Relaxed surfaces of ScNiC2 (Amm2)

Miller indices refer to the conventional cell with roughly a = 3.3 Å, b = 4.4 Å, c = 5.8 Å. A slab's termination, or an adsorbate's site, needn't be the most stable one. Unless it was free, the lattice is the bulk crystal's, which may come from another functional.

A (100) slab (12 C, 6 Ni and 6 Sc atoms), relaxed in r2SCAN:
24
Lattice="4.429 0 0 0 5.8199 0 0 0 24.7468" pbc="T T F"
Sc 0 5.761 7.803
C 1.536 1.184 8.917
C 2.893 1.184 8.917
Ni 0 2.291 9.071
Ni 2.215 5.168 9.13
C 0.68 4.097 9.249
C 3.749 4.097 9.249
Sc 2.215 2.876 10.607
Sc 0 0.013 10.833
C 1.534 1.18 12.322
C 2.895 1.18 12.322
Ni 0 2.272 12.391
C 0.681 4.09 12.425
C 3.748 4.09 12.425
Ni 2.215 5.182 12.356
Sc 2.215 2.923 13.914
Sc 0 5.786 14.139
C 1.534 1.187 15.498
C 2.895 1.187 15.498
Ni 0 2.258 15.617
Ni 2.215 5.2 15.676
C 0.678 4.094 15.83
C 3.751 4.094 15.83
Sc 2.215 2.851 16.944

A (100) slab with H added as an adsorbate (24 C, 1 H, 12 Ni and 12 Sc atoms), relaxed in r2SCAN with the first 30 atoms held:
49
Lattice="4.429 5.8199 0 -4.429 5.8199 0 0 0 24.7468" pbc="T T F"
Sc 0 5.761 6.553
Sc 0 11.581 6.553
C -2.893 7.004 7.667
C -1.536 7.004 7.667
C 1.536 7.004 7.667
C 2.893 7.004 7.667
Ni 0 2.291 7.821
Ni 0 8.11 7.821
Ni -2.215 5.168 7.88
Ni 2.215 5.168 7.88
C -0.68 4.097 7.999
C 0.68 4.097 7.999
C -0.68 9.917 7.999
C 0.68 9.917 7.999
Sc -2.215 8.696 9.357
Sc 2.215 8.696 9.357
Sc 0 0.013 9.583
Sc 0 5.833 9.583
Ni 0 2.272 11.141
Ni -2.215 5.182 11.106
Ni 2.215 5.182 11.106
C -2.895 7 11.072
C -1.534 7 11.072
C 1.534 7 11.072
C 2.895 7 11.072
Ni 0 8.092 11.141
C -0.681 4.09 11.175
C 0.681 4.09 11.175
C -0.681 9.91 11.175
C 0.681 9.91 11.175
Sc -2.171 2.932 12.68
Sc 2.171 2.932 12.68
Sc 0 0.007 12.901
Sc 0 5.706 12.899
Ni 0 8.051 14.068
C -1.531 6.969 14.224
C 1.53 6.969 14.224
C -2.877 7.021 14.327
C 2.877 7.021 14.327
C -0.684 9.883 14.315
C 0.683 9.883 14.316
Ni -2.202 5.166 14.442
Ni 2.202 5.166 14.442
Ni 0 2.237 14.552
C -0.675 4.057 14.731
C 0.674 4.058 14.732
Sc -1.87 8.663 15.761
Sc 1.87 8.663 15.761
H 0 8.583 16.921

A (100) slab with H added as an adsorbate (24 C, 1 H, 12 Ni and 12 Sc atoms), relaxed in r2SCAN with the first 30 atoms held:
49
Lattice="4.429 5.8199 0 -4.429 5.8199 0 0 0 24.7468" pbc="T T F"
Sc 0 5.761 6.553
Sc 0 11.581 6.553
C -2.893 7.004 7.667
C -1.536 7.004 7.667
C 1.536 7.004 7.667
C 2.893 7.004 7.667
Ni 0 2.291 7.821
Ni 0 8.11 7.821
Ni -2.215 5.168 7.88
Ni 2.215 5.168 7.88
C -0.68 4.097 7.999
C 0.68 4.097 7.999
C -0.68 9.917 7.999
C 0.68 9.917 7.999
Sc -2.215 8.696 9.357
Sc 2.215 8.696 9.357
Sc 0 0.013 9.583
Sc 0 5.833 9.583
Ni 0 2.272 11.141
Ni -2.215 5.182 11.106
Ni 2.215 5.182 11.106
C -2.895 7 11.072
C -1.534 7 11.072
C 1.534 7 11.072
C 2.895 7 11.072
Ni 0 8.092 11.141
C -0.681 4.09 11.175
C 0.681 4.09 11.175
C -0.681 9.91 11.175
C 0.681 9.91 11.175
Sc 2.215 2.942 12.693
Sc 2.214 8.728 12.652
Sc 0.001 5.789 12.88
Sc -0.001 11.609 12.88
Ni 0.003 2.252 14.349
C -2.889 6.999 14.252
C -1.54 6.999 14.253
C 1.533 6.998 14.27
C 2.896 6.998 14.269
Ni -2.215 5.185 14.408
Ni 2.215 5.19 14.425
Ni -0.003 8.072 14.351
C 0.676 4.081 14.497
C -0.676 9.9 14.497
C -0.675 4.079 14.55
C 0.675 9.899 14.55
Sc 2.215 8.68 15.681
Sc -2.216 8.681 15.797
H -2.224 8.586 17.664

A (100) slab (24 C, 12 Ni and 12 Sc atoms), relaxed in r2SCAN with the first 30 atoms held:
48
Lattice="4.429 5.8199 0 -4.429 5.8199 0 0 0 24.7468" pbc="T T F"
Sc 0 5.761 6.553
Sc 0 11.581 6.553
C -2.893 7.004 7.667
C -1.536 7.004 7.667
C 1.536 7.004 7.667
C 2.893 7.004 7.667
Ni 0 2.291 7.821
Ni 0 8.11 7.821
Ni -2.215 5.168 7.88
Ni 2.215 5.168 7.88
C -0.68 4.097 7.999
C 0.68 4.097 7.999
C -0.68 9.917 7.999
C 0.68 9.917 7.999
Sc -2.215 8.696 9.357
Sc 2.215 8.696 9.357
Sc 0 0.013 9.583
Sc 0 5.833 9.583
Ni 0 2.272 11.141
Ni -2.215 5.182 11.106
Ni 2.215 5.182 11.106
C -2.895 7 11.072
C -1.534 7 11.072
C 1.534 7 11.072
C 2.895 7 11.072
Ni 0 8.092 11.141
C -0.681 4.09 11.175
C 0.681 4.09 11.175
C -0.681 9.91 11.175
C 0.681 9.91 11.175
Sc -2.215 2.922 12.664
Sc 2.215 2.922 12.664
Sc 0 5.788 12.889
Sc 0 11.609 12.889
C -2.895 7.008 14.248
C -1.534 7.007 14.248
C 1.534 7.007 14.248
C 2.895 7.008 14.248
Ni 0 2.259 14.368
Ni -2.215 5.2 14.426
Ni 2.215 5.2 14.426
Ni 0 8.078 14.367
C -0.678 4.095 14.586
C 0.678 4.095 14.586
C -0.678 9.914 14.582
C 0.678 9.914 14.582
Sc -2.214 8.671 15.694
Sc 2.214 8.671 15.694

A (100) slab with CO added as an adsorbate (25 C, 12 Ni, 1 O and 12 Sc atoms), relaxed in r2SCAN with the first 30 atoms held:
50
Lattice="4.429 5.8199 0 -4.429 5.8199 0 0 0 24.7468" pbc="T T F"
Sc 0 5.761 6.553
Sc 0 11.581 6.553
C -2.893 7.004 7.667
C -1.536 7.004 7.667
C 1.536 7.004 7.667
C 2.893 7.004 7.667
Ni 0 2.291 7.821
Ni 0 8.11 7.821
Ni -2.215 5.168 7.88
Ni 2.215 5.168 7.88
C -0.68 4.097 7.999
C 0.68 4.097 7.999
C -0.68 9.917 7.999
C 0.68 9.917 7.999
Sc -2.215 8.696 9.357
Sc 2.215 8.696 9.357
Sc 0 0.013 9.583
Sc 0 5.833 9.583
Ni 0 2.272 11.141
Ni -2.215 5.182 11.106
Ni 2.215 5.182 11.106
C -2.895 7 11.072
C -1.534 7 11.072
C 1.534 7 11.072
C 2.895 7 11.072
Ni 0 8.092 11.141
C -0.681 4.09 11.175
C 0.681 4.09 11.175
C -0.681 9.91 11.175
C 0.681 9.91 11.175
Sc -2.193 2.912 12.696
Sc 2.187 2.906 12.699
Sc 0.005 5.825 12.867
Sc 0.004 11.63 12.903
C 2.894 6.976 14.214
C -2.887 6.964 14.252
C -1.532 6.983 14.294
C 1.538 7 14.266
C -0.66 4.096 14.444
C 0.679 4.091 14.407
Ni -2.202 5.148 14.429
Ni 2.216 5.169 14.429
Ni -0.005 8.077 14.406
C 0.676 9.897 14.544
C -0.669 9.901 14.566
Ni 0.014 2.204 14.654
Sc 2.148 2.826 15.77
Sc 2.279 8.599 15.788
C -0.153 2.452 16.703
O 0.831 2.668 17.425

A (100) slab (24 C, 12 Ni and 12 Sc atoms), relaxed in HSE06+D4 with the first 30 atoms held:
48
Lattice="4.429 5.8199 0 -4.429 5.8199 0 0 0 24.7468" pbc="T T F"
Sc 0 5.761 6.553
Sc 0 11.581 6.553
C -2.893 7.004 7.667
C -1.536 7.004 7.667
C 1.536 7.004 7.667
C 2.893 7.004 7.667
Ni 0 2.291 7.821
Ni 0 8.11 7.821
Ni -2.215 5.168 7.88
Ni 2.215 5.168 7.88
C -0.68 4.097 7.999
C 0.68 4.097 7.999
C -0.68 9.917 7.999
C 0.68 9.917 7.999
Sc -2.215 8.696 9.357
Sc 2.215 8.696 9.357
Sc 0 0.013 9.583
Sc 0 5.833 9.583
Ni 0 2.272 11.141
Ni -2.215 5.182 11.106
Ni 2.215 5.182 11.106
C -2.895 7 11.072
C -1.534 7 11.072
C 1.534 7 11.072
C 2.895 7 11.072
Ni 0 8.092 11.141
C -0.681 4.09 11.175
C 0.681 4.09 11.175
C -0.681 9.91 11.175
C 0.681 9.91 11.175
Sc -2.215 2.92 12.608
Sc 2.215 2.92 12.608
Sc 0 5.776 12.853
Sc 0 11.596 12.853
C -2.891 7.009 14.18
C -1.538 7.009 14.18
C 1.538 7.009 14.18
C 2.891 7.009 14.18
Ni 0 2.273 14.251
Ni -2.215 5.221 14.335
Ni 2.215 5.221 14.335
Ni 0 8.093 14.251
C -0.678 4.084 14.488
C 0.678 4.084 14.488
C -0.678 9.904 14.488
C 0.678 9.904 14.488
Sc -2.215 8.682 15.581
Sc 2.215 8.682 15.581

A (100) slab with H added as an adsorbate (24 C, 1 H, 12 Ni and 12 Sc atoms), relaxed in HSE06+D4 with the first 30 atoms held:
49
Lattice="4.429 5.8199 0 -4.429 5.8199 0 0 0 24.7468" pbc="T T F"
Sc 0 5.761 6.553
Sc 0 11.581 6.553
C -2.893 7.004 7.667
C -1.536 7.004 7.667
C 1.536 7.004 7.667
C 2.893 7.004 7.667
Ni 0 2.291 7.821
Ni 0 8.11 7.821
Ni -2.215 5.168 7.88
Ni 2.215 5.168 7.88
C -0.68 4.097 7.999
C 0.68 4.097 7.999
C -0.68 9.917 7.999
C 0.68 9.917 7.999
Sc -2.215 8.696 9.357
Sc 2.215 8.696 9.357
Sc 0 0.013 9.583
Sc 0 5.833 9.583
Ni 0 2.272 11.141
Ni -2.215 5.182 11.106
Ni 2.215 5.182 11.106
C -2.895 7 11.072
C -1.534 7 11.072
C 1.534 7 11.072
C 2.895 7 11.072
Ni 0 8.092 11.141
C -0.681 4.09 11.175
C 0.681 4.09 11.175
C -0.681 9.91 11.175
C 0.681 9.91 11.175
Sc -2.173 2.926 12.628
Sc 2.173 2.926 12.628
Sc 0 5.71 12.849
Sc 0 11.628 12.858
Ni 0 8.059 13.993
C -1.53 6.969 14.159
C 1.53 6.969 14.159
C -0.684 9.867 14.231
C 0.684 9.867 14.231
C -2.87 7.004 14.251
C 2.87 7.004 14.251
Ni 0 2.241 14.448
Ni -2.201 5.179 14.353
Ni 2.201 5.18 14.352
C -0.67 4.045 14.597
C 0.67 4.045 14.597
Sc -1.875 8.668 15.651
Sc 1.875 8.668 15.651
H 0 8.582 16.808

A (100) slab with H added as an adsorbate (24 C, 1 H, 12 Ni and 12 Sc atoms), relaxed in HSE06+D4 with the first 30 atoms held:
49
Lattice="4.429 5.8199 0 -4.429 5.8199 0 0 0 24.7468" pbc="T T F"
Sc 0 5.761 6.553
Sc 0 11.581 6.553
C -2.893 7.004 7.667
C -1.536 7.004 7.667
C 1.536 7.004 7.667
C 2.893 7.004 7.667
Ni 0 2.291 7.821
Ni 0 8.11 7.821
Ni -2.215 5.168 7.88
Ni 2.215 5.168 7.88
C -0.68 4.097 7.999
C 0.68 4.097 7.999
C -0.68 9.917 7.999
C 0.68 9.917 7.999
Sc -2.215 8.696 9.357
Sc 2.215 8.696 9.357
Sc 0 0.013 9.583
Sc 0 5.833 9.583
Ni 0 2.272 11.141
Ni -2.215 5.182 11.106
Ni 2.215 5.182 11.106
C -2.895 7 11.072
C -1.534 7 11.072
C 1.534 7 11.072
C 2.895 7 11.072
Ni 0 8.092 11.141
C -0.681 4.09 11.175
C 0.681 4.09 11.175
C -0.681 9.91 11.175
C 0.681 9.91 11.175
Sc 2.215 2.933 12.638
Sc 2.214 8.726 12.599
Sc 0.005 5.779 12.841
Sc -0.005 11.599 12.841
C -2.885 6.991 14.172
C -1.544 6.991 14.172
C 1.535 6.992 14.193
C 2.894 6.992 14.193
Ni 0.004 2.261 14.253
Ni -2.215 5.194 14.316
Ni -0.004 8.081 14.254
C -0.673 4.067 14.449
C 0.673 4.066 14.411
Ni 2.215 5.2 14.351
C -0.673 9.886 14.411
C 0.673 9.887 14.449
Sc 2.215 8.676 15.564
Sc -2.215 8.684 15.683
H -2.217 8.581 17.542

A (100) slab with CO added as an adsorbate (25 C, 12 Ni, 1 O and 12 Sc atoms), relaxed in HSE06+D4 with the first 30 atoms held:
50
Lattice="4.429 5.8199 0 -4.429 5.8199 0 0 0 24.7468" pbc="T T F"
Sc 0 5.761 6.553
Sc 0 11.581 6.553
C -2.893 7.004 7.667
C -1.536 7.004 7.667
C 1.536 7.004 7.667
C 2.893 7.004 7.667
Ni 0 2.291 7.821
Ni 0 8.11 7.821
Ni -2.215 5.168 7.88
Ni 2.215 5.168 7.88
C -0.68 4.097 7.999
C 0.68 4.097 7.999
C -0.68 9.917 7.999
C 0.68 9.917 7.999
Sc -2.215 8.696 9.357
Sc 2.215 8.696 9.357
Sc 0 0.013 9.583
Sc 0 5.833 9.583
Ni 0 2.272 11.141
Ni -2.215 5.182 11.106
Ni 2.215 5.182 11.106
C -2.895 7 11.072
C -1.534 7 11.072
C 1.534 7 11.072
C 2.895 7 11.072
Ni 0 8.092 11.141
C -0.681 4.09 11.175
C 0.681 4.09 11.175
C -0.681 9.91 11.175
C 0.681 9.91 11.175
Sc -2.194 8.724 12.637
Sc 2.187 8.726 12.641
Sc -4.423 5.812 12.826
Sc 0.006 5.796 12.856
C -1.536 6.975 14.147
C -2.883 6.99 14.199
C 1.545 6.959 14.176
C 2.889 6.974 14.216
Ni -0.004 2.262 14.311
Ni -2.207 5.184 14.348
Ni 2.227 5.16 14.348
C 0.682 9.901 14.311
C -0.652 9.911 14.38
C -0.665 4.068 14.474
C 0.674 4.063 14.464
Ni 0.015 8.035 14.52
Sc -2.141 8.619 15.673
Sc 2.136 8.656 15.652
C -0.146 8.35 16.601
O 0.833 8.595 17.306
